Relaxed structures from a DFT study of an adatom of Sb on free-standing monolayer InSe

They can include metastable forms and reference structures, such as a clean host or a free molecule. Learned potentials proposed many of the starting structures, and made any amorphous part.

A slab (In72SbSe72, charge -1, net moment 2 μB), relaxed in HSE06:
145
Lattice="24.2335 0 0 -12.1167 20.9868 0 0 0 21" pbc="T T F"
Se 4.046 2.346 6.949
Se 6.069 5.841 6.949
Se 8.093 2.336 6.952
Se 12.141 2.335 6.962
Se 16.188 2.341 6.991
Se -2.027 5.815 7.03
Se 2.009 5.836 6.972
Se 10.117 5.84 6.959
Se 14.152 5.836 6.988
Se 18.181 5.813 7.035
Se -4.057 9.325 7.007
Se -0.019 9.32 6.993
Se 4.028 9.332 6.951
Se 8.092 9.342 6.969
Se 12.127 9.341 6.998
Se 16.145 9.338 7.016
Se -6.09 12.836 7.017
Se -2.045 12.821 6.99
Se 2.004 12.821 6.981
Se 6.045 12.829 6.963
Se 10.119 12.842 7.012
Se -8.12 16.34 7.04
Se -4.068 16.323 6.997
Se -0.017 16.315 6.973
Se 4.031 16.311 6.984
Se -6.05 19.812 6.961
Se -2.014 19.815 6.951
Se 2.017 19.808 6.952
Se 6.069 19.797 7.034
Se -0.012 2.296 7.118
Se 20.225 2.306 7.076
Se 14.102 12.864 7.056
Se -10.132 19.844 7.128
Se 8.122 16.363 7.173
Se 12.03 16.395 7.212
Se 10.118 19.842 7.219
In 4.071 0.026 8.234
In 8.085 0 8.204
In 2.038 3.504 8.242
In 6.065 3.503 8.202
In 10.115 3.5 8.205
In 14.162 3.493 8.231
In 4.04 6.997 8.204
In 8.089 7 8.207
In 12.13 6.999 8.233
In -2.034 10.491 8.25
In 2.011 10.485 8.226
In 6.05 10.492 8.206
In 10.103 10.505 8.247
In -0.018 13.988 8.232
In 4.028 13.986 8.238
In -2.033 17.493 8.223
In 2.009 17.485 8.224
In 0.009 20.981 8.205
In 4.036 20.978 8.221
In 18.207 3.47 8.298
In 22.212 3.497 8.34
In -4.037 6.994 8.276
In -0.004 6.987 8.257
In 16.163 6.996 8.264
In 14.13 10.513 8.273
In 18.166 10.501 8.265
In -4.058 13.994 8.253
In 8.067 13.958 8.253
In 12.089 14.019 8.346
In 16.139 14.014 8.294
In -6.081 17.505 8.26
In 6.013 17.489 8.306
In -10.103 17.515 8.364
In 0.006 0.018 8.547
In 8.042 20.98 8.453
In 10.055 17.591 8.553
In 4.139 0.037 11.019
In 8.114 0.004 11.002
In 2.077 3.544 11.031
In 6.083 3.51 11.001
In 10.121 3.501 11.002
In 14.164 3.491 11.03
In 4.049 7.003 11.001
In 8.094 6.994 11.003
In 12.132 6.992 11.031
In -2.032 10.492 11.049
In 2.009 10.482 11.024
In 6.032 10.454 11.003
In 10.103 10.49 11.047
In 8.011 13.853 11.031
In -0.022 13.986 11.03
In 4.014 13.97 11.039
In -2.033 17.493 11.021
In 1.989 17.483 11.026
In 0.01 20.981 11.003
In 4.024 20.973 11.01
In 18.227 3.441 11.101
In -2.009 3.52 11.139
In -4.041 7.002 11.074
In 0.006 6.994 11.058
In 16.169 6.988 11.062
In 14.133 10.507 11.072
In 18.167 10.501 11.063
In -8.089 14.011 11.093
In -4.054 13.994 11.051
In 12.084 14.022 11.144
In -6.069 17.509 11.064
In 5.978 17.47 11.097
In -10.091 17.534 11.153
In 8.354 20.855 11.317
In 24.02 0.019 11.397
In 9.937 17.486 11.397
Se 8.106 2.341 12.25
Se 12.128 2.327 12.26
Se 16.151 2.31 12.3
Se 4.096 2.367 12.288
Se 6.077 5.842 12.253
Se 10.105 5.827 12.267
Se 14.137 5.821 12.294
Se 18.178 5.82 12.317
Se -2.019 5.886 12.345
Se 2.061 5.878 12.294
Se -4.049 9.344 12.317
Se -0.005 9.338 12.293
Se 4.027 9.313 12.276
Se 8.068 9.316 12.265
Se 12.115 9.314 12.303
Se 16.152 9.327 12.315
Se 5.986 12.736 12.304
Se -6.061 12.828 12.321
Se -2.033 12.826 12.297
Se 1.988 12.807 12.281
Se 10.063 12.791 12.341
Se 14.13 12.828 12.347
Se 7.879 16.095 12.342
Se -4.039 16.328 12.292
Se -0.03 16.316 12.278
Se 3.952 16.281 12.317
Se -5.978 19.842 12.301
Se -2 19.825 12.269
Se 1.993 19.811 12.274
Se 5.975 19.815 12.284
Se -9.926 19.879 12.294
Se 20.231 2.336 12.416
Se 0.09 2.523 12.366
Se -8.053 16.325 12.36
Se 12.118 16.344 12.431
Se 9.121 19.099 13.374
Sb 11.329 20.149 14.051

A slab (In72SbSe72, charge -2, net moment 1 μB), relaxed in r2SCAN+rVV10:
145
Lattice="24.0428 0 0 -12.0214 20.8217 0 0 0 21" pbc="T T F"
Se 12.025 2.297 6.449
Se 16.032 2.281 6.447
Se 2.007 5.767 6.441
Se 10.022 5.771 6.444
Se 14.032 5.768 6.445
Se 18.042 5.774 6.43
Se 8.021 9.248 6.443
Se 12.027 9.249 6.442
Se 16.034 9.243 6.445
Se 10.024 12.737 6.444
Se 7.974 16.192 6.366
Se 12.073 16.193 6.371
Se -0.004 2.264 6.511
Se 4.012 2.28 6.456
Se 8.017 2.297 6.453
Se 20.054 2.275 6.496
Se -1.994 5.746 6.466
Se 6.014 5.766 6.452
Se -3.997 9.23 6.453
Se 0.006 9.229 6.455
Se 4.016 9.24 6.451
Se -5.999 12.709 6.452
Se -1.995 12.707 6.459
Se 2.008 12.709 6.452
Se 6.019 12.717 6.455
Se 14.032 12.718 6.452
Se -8.012 16.194 6.475
Se -4.002 16.182 6.467
Se 0.009 16.183 6.467
Se 4.018 16.195 6.473
Se -2 19.648 6.46
Se -10.072 19.67 6.548
Se -6.022 19.652 6.478
Se 2.023 19.653 6.474
Se 6.071 19.671 6.536
Se 10.018 19.671 6.576
In 1.994 3.442 7.728
In 5.999 3.445 7.727
In 14.045 3.446 7.719
In 18.052 3.447 7.713
In 10.022 3.456 7.721
In 0.002 6.905 7.733
In 4 6.92 7.722
In 8.017 6.935 7.716
In 12.03 6.935 7.713
In 16.048 6.922 7.715
In 20.048 6.904 7.728
In -6.002 10.392 7.721
In -1.996 10.387 7.728
In 2.009 10.393 7.724
In 6.018 10.412 7.725
In 10.024 10.431 7.71
In 14.032 10.412 7.721
In -8.011 13.876 7.727
In -4.002 13.865 7.733
In 0.011 13.865 7.733
In 4.018 13.878 7.727
In 8.023 13.942 7.708
In 12.027 13.94 7.707
In -1.997 17.336 7.739
In 2.022 17.339 7.748
In -4.012 20.803 7.733
In 0.013 20.805 7.73
In 22.045 3.427 7.781
In -6.015 17.337 7.75
In 6.057 17.341 7.761
In 10.02 17.261 7.791
In 13.993 17.337 7.767
In -8.049 20.797 7.767
In 4.051 20.798 7.76
In 8.065 20.819 7.966
In 11.97 20.807 7.973
In 1.973 3.394 10.506
In 6.001 3.448 10.51
In 14.045 3.449 10.502
In 18.075 3.392 10.49
In 10.024 3.459 10.504
In -0.002 6.884 10.519
In 3.997 6.915 10.506
In 8.018 6.941 10.5
In 12.03 6.941 10.497
In 16.053 6.913 10.499
In 20.052 6.881 10.514
In -1.995 10.375 10.512
In 2.008 10.384 10.509
In 6.025 10.427 10.508
In 10.024 10.442 10.493
In 14.027 10.423 10.504
In 18.044 10.381 10.505
In -4.002 13.857 10.518
In 0.012 13.858 10.518
In 4.021 13.867 10.511
In 16.033 13.863 10.511
In 8.051 13.999 10.498
In 12.005 13.988 10.496
In -6.014 17.335 10.534
In -1.996 17.332 10.523
In 2.023 17.336 10.532
In -4.005 20.803 10.517
In 0.009 20.803 10.514
In 4.042 20.799 10.542
In 22.044 3.357 10.57
In 6.052 17.339 10.558
In 14.005 17.337 10.564
In 10.037 17.853 10.562
In -8.038 20.799 10.55
In 8.234 20.497 10.821
In 11.809 20.476 10.824
Se 0.033 2.248 11.812
Se 4.02 2.307 11.802
Se 8.024 2.305 11.78
Se 12.025 2.305 11.777
Se 16.029 2.309 11.79
Se 20.009 2.258 11.814
Se -1.997 5.737 11.795
Se 2.014 5.745 11.778
Se 18.034 5.74 11.768
Se 6.021 5.775 11.772
Se 10.025 5.78 11.77
Se 14.028 5.775 11.765
Se -4 9.215 11.777
Se 0.009 9.219 11.78
Se 4.023 9.24 11.773
Se 16.029 9.236 11.769
Se 8.03 9.255 11.771
Se 12.019 9.255 11.767
Se -6.001 12.691 11.783
Se -1.995 12.693 11.785
Se 2.012 12.695 11.785
Se 6.048 12.74 11.761
Se 10.025 12.749 11.751
Se 14.008 12.733 11.761
Se -7.994 16.154 11.801
Se -3.995 16.168 11.795
Se 0.004 16.169 11.794
Se 4.007 16.159 11.798
Se 8.1 16.27 11.784
Se 11.962 16.254 11.785
Se -5.986 19.649 11.802
Se -1.996 19.65 11.791
Se 1.992 19.651 11.797
Se -9.926 19.605 11.9
Se 5.933 19.608 11.891
Se 10.02 20.161 12.911
Sb 22.046 1.149 14.634

A slab (In72SbSe72, charge -2, net moment 1 μB), relaxed in r2SCAN+rVV10:
145
Lattice="24.0428 0 0 -12.0214 20.8217 0 0 0 21" pbc="T T F"
Se -0.005 2.298 6.239
Se 4.006 2.314 6.225
Se 8.02 2.315 6.227
Se 12.031 2.311 6.236
Se 16.044 2.297 6.248
Se 20.052 2.303 6.21
Se -2.007 5.766 6.246
Se 2.002 5.787 6.226
Se 6.015 5.79 6.228
Se 10.024 5.789 6.237
Se 14.028 5.779 6.248
Se -4.02 9.243 6.24
Se -0.01 9.244 6.239
Se 4.006 9.26 6.233
Se 8.017 9.266 6.239
Se 12.018 9.262 6.25
Se -6.026 12.718 6.241
Se -2.018 12.715 6.242
Se 1.992 12.717 6.239
Se 6.011 12.736 6.248
Se -8.032 16.199 6.248
Se -4.021 16.189 6.238
Se -0.012 16.186 6.237
Se 8.01 16.227 6.242
Se 12.017 16.219 6.224
Se 6.03 19.643 6.231
Se -10.033 19.666 6.24
Se -6.008 19.66 6.223
Se -2.002 19.66 6.229
Se 2.009 19.658 6.244
Se 18.028 5.764 6.254
Se 16.016 9.247 6.258
Se 10.011 12.749 6.252
Se 14.005 12.733 6.256
Se 4.004 16.192 6.255
Se 10.06 19.694 6.328
In 18.083 3.424 7.522
In 22.039 3.426 7.527
In 1.977 3.452 7.5
In 6.001 3.465 7.497
In 10.024 3.467 7.504
In 14.049 3.453 7.514
In -0.008 6.918 7.513
In 3.998 6.937 7.501
In 8.014 6.949 7.506
In 12.028 6.945 7.517
In 16.039 6.926 7.529
In 20.038 6.919 7.517
In -2.015 10.396 7.513
In 1.994 10.402 7.51
In 6.008 10.425 7.512
In 10.015 10.443 7.518
In 14.018 10.428 7.53
In 18.026 10.406 7.519
In -4.025 13.877 7.513
In -0.011 13.874 7.513
In 4 13.884 7.518
In 8.012 13.943 7.521
In 12.007 13.948 7.527
In 16.012 13.893 7.519
In -2.016 17.347 7.507
In 2.002 17.344 7.516
In -6.033 17.354 7.513
In 6.027 17.363 7.548
In 13.99 17.374 7.534
In -8.041 20.807 7.498
In -4.015 20.815 7.498
In 0.008 20.813 7.508
In 4.056 20.788 7.514
In 20.048 0.005 7.642
In 0.022 0.011 7.706
In 10.029 17.375 7.651
In 3.957 -0.001 10.279
In 18.133 3.343 10.308
In 1.978 3.427 10.282
In 22.057 3.37 10.322
In 6.004 3.468 10.28
In 10.026 3.468 10.288
In 14.057 3.451 10.298
In -0.015 6.897 10.299
In 3.995 6.931 10.285
In 12.031 6.947 10.301
In 16.051 6.908 10.313
In 20.037 6.9 10.3
In 8.015 6.952 10.289
In -2.022 10.388 10.298
In 1.985 10.39 10.294
In 6.002 10.422 10.295
In 14.009 10.446 10.315
In 18.022 10.403 10.303
In 10.017 10.452 10.302
In -4.035 13.876 10.298
In -0.021 13.869 10.298
In 3.987 13.868 10.302
In 8.008 13.95 10.307
In 15.997 13.9 10.302
In 11.965 14.032 10.313
In -2.031 17.346 10.292
In 1.981 17.342 10.3
In 5.986 17.34 10.347
In -6.054 17.359 10.298
In 13.955 17.417 10.33
In -4.023 20.816 10.281
In 0 20.81 10.29
In 4.053 20.783 10.3
In 9.816 17.82 10.466
In 8.292 20.412 10.457
In 11.805 20.682 10.582
Se 20.095 2.127 11.553
Se 0.039 2.344 11.64
Se 4.02 2.32 11.555
Se 8.019 2.315 11.552
Se 12.028 2.309 11.56
Se 16.047 2.288 11.565
Se -2.015 5.741 11.564
Se 18.047 5.715 11.559
Se 2.009 5.772 11.556
Se 6.014 5.788 11.554
Se 10.019 5.785 11.562
Se 14.024 5.772 11.574
Se -4.023 9.231 11.571
Se -0.018 9.229 11.565
Se 4 9.247 11.562
Se 16.015 9.245 11.57
Se 8.014 9.264 11.564
Se 12.011 9.261 11.575
Se -6.036 12.72 11.572
Se -2.029 12.709 11.566
Se 1.975 12.7 11.57
Se 5.999 12.723 11.566
Se 10.007 12.756 11.571
Se 13.975 12.771 11.563
Se -8.05 16.203 11.568
Se -4.036 16.192 11.564
Se -0.035 16.182 11.569
Se 3.949 16.162 11.585
Se 7.965 16.193 11.635
Se 11.896 16.338 11.557
Se 5.966 19.625 11.636
Se -6.018 19.676 11.554
Se -2.016 19.663 11.56
Se 1.989 19.657 11.563
Se -9.958 19.68 11.654
Se 10.312 19.82 12.699
Sb 11.539 20.437 14.79

A slab (In72SbSe72, charge +2, net moment 1 μB), relaxed in HSE06:
145
Lattice="24.2335 0 0 -12.1167 20.9868 0 0 0 21" pbc="T T F"
Se 4.045 2.334 6.703
Se 8.081 2.334 6.704
Se 12.116 2.334 6.704
Se 16.152 2.334 6.704
Se 0.008 2.354 6.675
Se 20.189 2.356 6.671
Se -2.018 5.826 6.694
Se 2.031 5.828 6.693
Se 6.063 5.83 6.703
Se 10.099 5.829 6.703
Se 14.134 5.83 6.704
Se 18.166 5.828 6.694
Se -4.054 9.31 6.727
Se 0.019 9.31 6.726
Se 4.051 9.321 6.696
Se 8.08 9.325 6.704
Se 12.117 9.325 6.705
Se 16.145 9.321 6.696
Se -6.081 12.82 6.731
Se 2.044 12.82 6.727
Se 6.065 12.817 6.696
Se 10.098 12.82 6.705
Se 14.13 12.817 6.696
Se -8.081 16.326 6.696
Se -4.045 16.348 6.732
Se 0.008 16.346 6.728
Se 4.043 16.324 6.697
Se 8.062 16.305 6.675
Se 12.134 16.306 6.675
Se -10.074 19.816 6.677
Se -6.054 19.831 6.695
Se -2.018 19.834 6.696
Se 2.016 19.83 6.696
Se 6.034 19.814 6.673
Se 10.099 19.82 6.707
Se -2.017 12.826 6.847
In 0.029 0.017 7.875
In 20.164 0.018 7.868
In -2.019 3.494 7.936
In 2.034 3.503 7.95
In 18.163 3.503 7.95
In -2.017 10.426 7.948
In -4.094 14.024 7.948
In 0.061 14.025 7.95
In -10.101 17.491 7.939
In 6.062 17.491 7.938
In 10.098 17.455 7.873
In 4.051 0.009 7.951
In 8.08 0.012 7.959
In 12.117 0.012 7.96
In 16.146 0.008 7.951
In 6.069 3.503 7.959
In 10.098 3.503 7.961
In 14.128 3.503 7.96
In 0.012 6.957 7.958
In 4.051 6.991 7.958
In 8.084 6.993 7.961
In 12.113 6.993 7.961
In 16.145 6.99 7.959
In 20.186 6.956 7.958
In 2.054 10.475 7.962
In 6.069 10.486 7.959
In 10.098 10.483 7.96
In 14.127 10.486 7.96
In 18.143 10.473 7.961
In 4.078 14.001 7.96
In 8.08 13.977 7.952
In 12.115 13.978 7.952
In 16.116 14.003 7.96
In -6.087 17.519 7.96
In -2.017 17.528 7.963
In 2.049 17.517 7.961
In 0.184 0.107 10.67
In 20.014 0.104 10.662
In -2.018 3.495 10.738
In 10.097 17.278 10.667
In -10.1 17.491 10.741
In 6.062 17.491 10.74
In 4.074 0.014 10.757
In 8.084 0.013 10.761
In 12.113 0.013 10.762
In 16.123 0.013 10.757
In 2.05 3.521 10.755
In 6.072 3.505 10.76
In 10.098 3.504 10.762
In 14.125 3.505 10.761
In 18.149 3.519 10.755
In 0.011 6.957 10.755
In 4.054 6.994 10.76
In 8.084 6.992 10.762
In 12.112 6.992 10.762
In 16.143 6.993 10.761
In 20.187 6.956 10.755
In -2.017 10.426 10.771
In 2.053 10.475 10.76
In 6.068 10.482 10.761
In 10.098 10.478 10.761
In 14.128 10.483 10.761
In 18.144 10.473 10.761
In -4.094 14.024 10.773
In 0.06 14.024 10.772
In 4.078 14.002 10.758
In 8.073 13.955 10.757
In 12.122 13.956 10.758
In 16.117 14.004 10.758
In -6.088 17.518 10.758
In -2.017 17.528 10.762
In 2.05 17.516 10.758
Se 10.096 19.821 11.728
Se -2.017 12.825 11.876
Se 0.009 2.345 12.015
Se 4.045 2.335 12.015
Se 8.081 2.334 12.02
Se 12.116 2.334 12.02
Se 16.152 2.335 12.015
Se 20.189 2.341 12.012
Se -2.018 5.811 12.014
Se 2.031 5.832 12.027
Se 6.062 5.831 12.019
Se 10.098 5.83 12.022
Se 14.135 5.83 12.02
Se 18.167 5.83 12.027
Se -4.052 9.307 11.993
Se 0.017 9.307 11.994
Se 4.05 9.321 12.028
Se 8.079 9.324 12.02
Se 12.117 9.325 12.02
Se 16.146 9.321 12.029
Se -6.082 12.822 11.992
Se 2.045 12.821 11.996
Se 6.063 12.815 12.029
Se 10.098 12.819 12.016
Se 14.133 12.816 12.029
Se -8.094 16.333 12.017
Se -4.047 16.347 11.992
Se 0.011 16.346 11.996
Se 4.056 16.332 12.016
Se 8.073 16.311 12.016
Se 12.122 16.311 12.016
Se -10.082 19.823 12.016
Se -6.051 19.83 12.029
Se -2.018 19.834 12.03
Se 2.014 19.829 12.029
Se 6.048 19.823 12.014
Sb 10.04 19.823 14.329

A slab (In72SbSe72, charge +2, net moment 1 μB), relaxed in HSE06:
145
Lattice="24.2335 0 0 -12.1167 20.9868 0 0 0 21" pbc="T T F"
Se 7.984 16.269 6.978
Se 12.18 16.301 7.029
Se -10.042 19.853 7.04
Se 10.11 19.887 7.031
Se 8.095 2.342 7.135
Se 12.126 2.338 7.15
Se 0.011 2.379 7.102
Se 4.059 2.36 7.121
Se 2.023 5.846 7.14
Se 6.067 5.844 7.138
Se 10.107 5.835 7.15
Se -0.006 9.327 7.148
Se 4.034 9.327 7.141
Se 8.081 9.329 7.143
Se -2.023 12.82 7.148
Se 2.005 12.817 7.136
Se 6.035 12.805 7.121
Se 10.096 12.811 7.136
Se -8.032 16.31 7.102
Se -4.023 16.318 7.139
Se -0.003 16.319 7.141
Se 4.01 16.314 7.121
Se -6.024 19.825 7.121
Se -2.003 19.821 7.139
Se 2.022 19.823 7.143
Se 6.046 19.827 7.137
Se 16.156 2.34 7.157
Se 20.189 2.348 7.169
Se -2.023 5.84 7.151
Se 14.143 5.833 7.163
Se 18.175 5.832 7.167
Se -4.043 9.325 7.161
Se 12.124 9.323 7.157
Se 16.157 9.326 7.167
Se -6.052 12.817 7.151
Se 14.148 12.812 7.168
In 10.054 17.464 8.011
In 0.056 0.031 8.257
In 4.091 0.03 8.345
In 8.048 13.975 8.333
In 12.116 13.997 8.315
In -10.043 17.522 8.257
In 6.03 17.471 8.334
In 8.083 20.983 8.317
In 8.108 0.015 8.389
In 12.119 0.009 8.402
In 16.13 0.016 8.402
In -2.006 3.521 8.391
In 2.045 3.523 8.38
In 6.087 3.517 8.389
In 10.108 3.504 8.403
In 14.13 3.505 8.416
In 18.153 3.514 8.422
In -4.04 7.002 8.419
In 0.004 7.004 8.404
In 4.048 7.001 8.4
In 8.086 6.993 8.402
In 12.12 6.987 8.416
In 16.155 6.995 8.424
In -6.053 10.49 8.419
In -2.02 10.493 8.41
In 2.014 10.489 8.4
In 6.051 10.477 8.394
In 10.098 10.463 8.402
In 14.139 10.466 8.422
In -8.051 13.991 8.391
In -4.029 13.99 8.404
In -0.006 13.988 8.4
In 4.017 13.978 8.38
In -6.023 17.499 8.38
In -2.01 17.494 8.399
In 2.002 17.491 8.395
In 9.894 17.371 10.777
In 0.199 0.093 11.05
In 19.975 0.093 11.137
In 12.087 13.754 11.135
In 8.041 13.949 11.14
In 6.004 17.478 11.141
In -9.919 17.615 11.05
In 8.115 0.017 11.19
In 12.111 0.008 11.204
In 16.096 0.018 11.205
In 4.143 0.06 11.153
In -2.01 3.506 11.188
In 2.053 3.527 11.184
In 6.091 3.521 11.19
In 10.107 3.503 11.205
In 14.126 3.504 11.218
In 18.142 3.524 11.225
In -4.036 6.998 11.219
In 0.002 6.999 11.205
In 4.047 7 11.201
In 8.082 6.987 11.204
In 12.117 6.983 11.218
In 16.154 6.995 11.227
In 10.083 10.432 11.205
In -6.054 10.494 11.219
In -2.02 10.493 11.211
In 2.013 10.489 11.201
In 6.048 10.476 11.194
In 14.142 10.451 11.225
In -8.066 13.995 11.188
In -4.035 13.991 11.205
In -0.007 13.988 11.201
In 4.016 13.978 11.18
In -6.016 17.503 11.184
In -2.012 17.493 11.201
In 2 17.488 11.195
Se 12.069 16.472 12.188
Se 10.203 19.705 12.186
Se 0.018 2.307 12.427
Se 4.061 2.349 12.442
Se 6.055 12.83 12.435
Se 4.042 16.317 12.436
Se 8.101 16.336 12.36
Se -8.091 16.351 12.426
Se -6.032 19.831 12.442
Se -10.034 19.857 12.411
Se 8.086 2.336 12.457
Se 12.116 2.331 12.47
Se 16.149 2.328 12.482
Se 20.201 2.32 12.464
Se -2.013 5.811 12.464
Se 2.024 5.829 12.459
Se 6.062 5.835 12.462
Se 10.096 5.83 12.47
Se 14.137 5.83 12.481
Se 18.18 5.833 12.488
Se -4.038 9.328 12.474
Se -0.001 9.323 12.464
Se 4.036 9.329 12.46
Se 8.064 9.322 12.468
Se 12.11 9.324 12.481
Se 16.161 9.33 12.488
Se -6.072 12.84 12.464
Se -2.024 12.826 12.464
Se 2.017 12.824 12.455
Se 10.056 12.812 12.452
Se 14.129 12.837 12.463
Se -4.037 16.327 12.459
Se 0 16.32 12.46
Se -2.013 19.821 12.462
Se 2.008 19.812 12.468
Se 6.026 19.791 12.453
Sb 11.161 18.104 14.022

A slab (In72SbSe72, charge +1, net moment 2 μB), relaxed in HSE06:
145
Lattice="24.2335 0 0 -12.1167 20.9868 0 0 0 21" pbc="T T F"
Se 8.069 2.326 6.737
Se 12.105 2.324 6.735
Se 16.14 2.324 6.736
Se 20.176 2.326 6.74
Se -0.021 2.353 6.702
Se 4.032 2.353 6.699
Se -2.037 5.829 6.734
Se 2.005 5.83 6.735
Se 6.048 5.829 6.733
Se 10.085 5.823 6.735
Se 14.122 5.821 6.737
Se 18.159 5.823 6.736
Se -4.052 9.32 6.736
Se -0.014 9.322 6.735
Se 4.025 9.323 6.735
Se 8.063 9.32 6.736
Se 12.102 9.317 6.736
Se 16.142 9.317 6.736
Se -6.068 12.81 6.734
Se -2.031 12.816 6.735
Se 2.006 12.817 6.736
Se 6.043 12.816 6.736
Se 10.079 12.811 6.736
Se 14.122 12.812 6.74
Se -8.07 16.294 6.702
Se -4.045 16.31 6.735
Se -0.011 16.313 6.735
Se 4.023 16.314 6.736
Se 8.057 16.311 6.737
Se 12.081 16.294 6.703
Se -10.111 19.813 6.745
Se -6.043 19.804 6.699
Se -2.025 19.812 6.733
Se 2.006 19.812 6.736
Se 6.037 19.812 6.736
Se 10.054 19.804 6.703
In 4.064 0.014 7.894
In 24.182 0.014 7.895
In 14.123 17.437 7.895
In 2.006 3.499 7.965
In 6.056 3.504 7.98
In 10.094 3.496 7.99
In 14.122 3.492 7.992
In 18.151 3.496 7.991
In 22.189 3.504 7.982
In -0.018 6.996 7.988
In 4.03 6.996 7.988
In 8.071 6.992 7.99
In 12.105 6.986 7.992
In 16.139 6.986 7.992
In 20.174 6.992 7.991
In -2.033 10.485 7.991
In 2.005 10.488 7.99
In 6.044 10.486 7.992
In 10.083 10.477 7.992
In 14.122 10.473 7.991
In 18.161 10.477 7.991
In -4.048 13.975 7.988
In -0.012 13.982 7.99
In 4.023 13.982 7.991
In 8.059 13.975 7.991
In 12.096 13.965 7.984
In 16.149 13.965 7.982
In -6.063 17.477 7.965
In -2.023 17.48 7.988
In 2.006 17.481 7.992
In 6.035 17.48 7.991
In 10.075 17.476 7.968
In -4.034 20.981 7.98
In -0.007 20.982 7.99
In 4.018 20.982 7.992
In 8.045 20.981 7.984
In 4.225 0.107 10.684
In 24.023 0.107 10.685
In 14.125 17.253 10.685
In 8.105 -0.001 10.784
In 20.14 -0.001 10.788
In 2.006 3.5 10.765
In 6.071 3.521 10.784
In 10.098 3.498 10.79
In 14.122 3.493 10.792
In 18.147 3.498 10.791
In 22.173 3.522 10.786
In -0.017 6.996 10.787
In 4.028 6.996 10.787
In 8.073 6.994 10.79
In 12.106 6.986 10.792
In 16.139 6.986 10.792
In 20.171 6.994 10.791
In -2.033 10.486 10.791
In 2.005 10.488 10.79
In 6.044 10.486 10.792
In 10.082 10.473 10.792
In 14.122 10.468 10.791
In 18.163 10.474 10.791
In 12.089 13.944 10.788
In 16.156 13.943 10.786
In -4.047 13.976 10.787
In -0.012 13.982 10.79
In 4.023 13.982 10.791
In 8.059 13.976 10.79
In -6.063 17.476 10.765
In -2.024 17.479 10.787
In 2.006 17.48 10.792
In 6.036 17.48 10.79
In 10.075 17.476 10.768
In -0.003 20.983 10.79
In 4.014 20.983 10.792
Se -10.109 19.814 11.714
Se -0.02 2.337 12.041
Se 4.032 2.336 12.04
Se 8.068 2.326 12.039
Se 12.105 2.324 12.049
Se 20.177 2.327 12.042
Se -2.036 5.832 12.049
Se 2.006 5.813 12.033
Se 6.047 5.831 12.049
Se 10.085 5.823 12.049
Se 14.122 5.821 12.049
Se 18.16 5.823 12.05
Se -4.051 9.32 12.05
Se -0.013 9.319 12.047
Se 4.024 9.319 12.047
Se 16.143 9.317 12.05
Se -6.065 12.809 12.049
Se -2.033 12.818 12.047
Se 2.005 12.817 12.047
Se 6.044 12.818 12.048
Se 14.123 12.812 12.042
Se -8.083 16.303 12.04
Se -4.06 16.319 12.033
Se -0.015 16.314 12.047
Se 4.026 16.314 12.048
Se 8.072 16.32 12.036
Se 12.097 16.305 12.041
Se -6.058 19.812 12.04
Se -2.024 19.81 12.049
Se 10.072 19.812 12.042
Se 16.139 2.324 12.05
Se 8.062 9.32 12.05
Se 12.102 9.317 12.05
Se 10.076 12.809 12.051
Se 2.005 19.811 12.05
Se 6.034 19.81 12.051
Sb -10.102 19.814 14.301
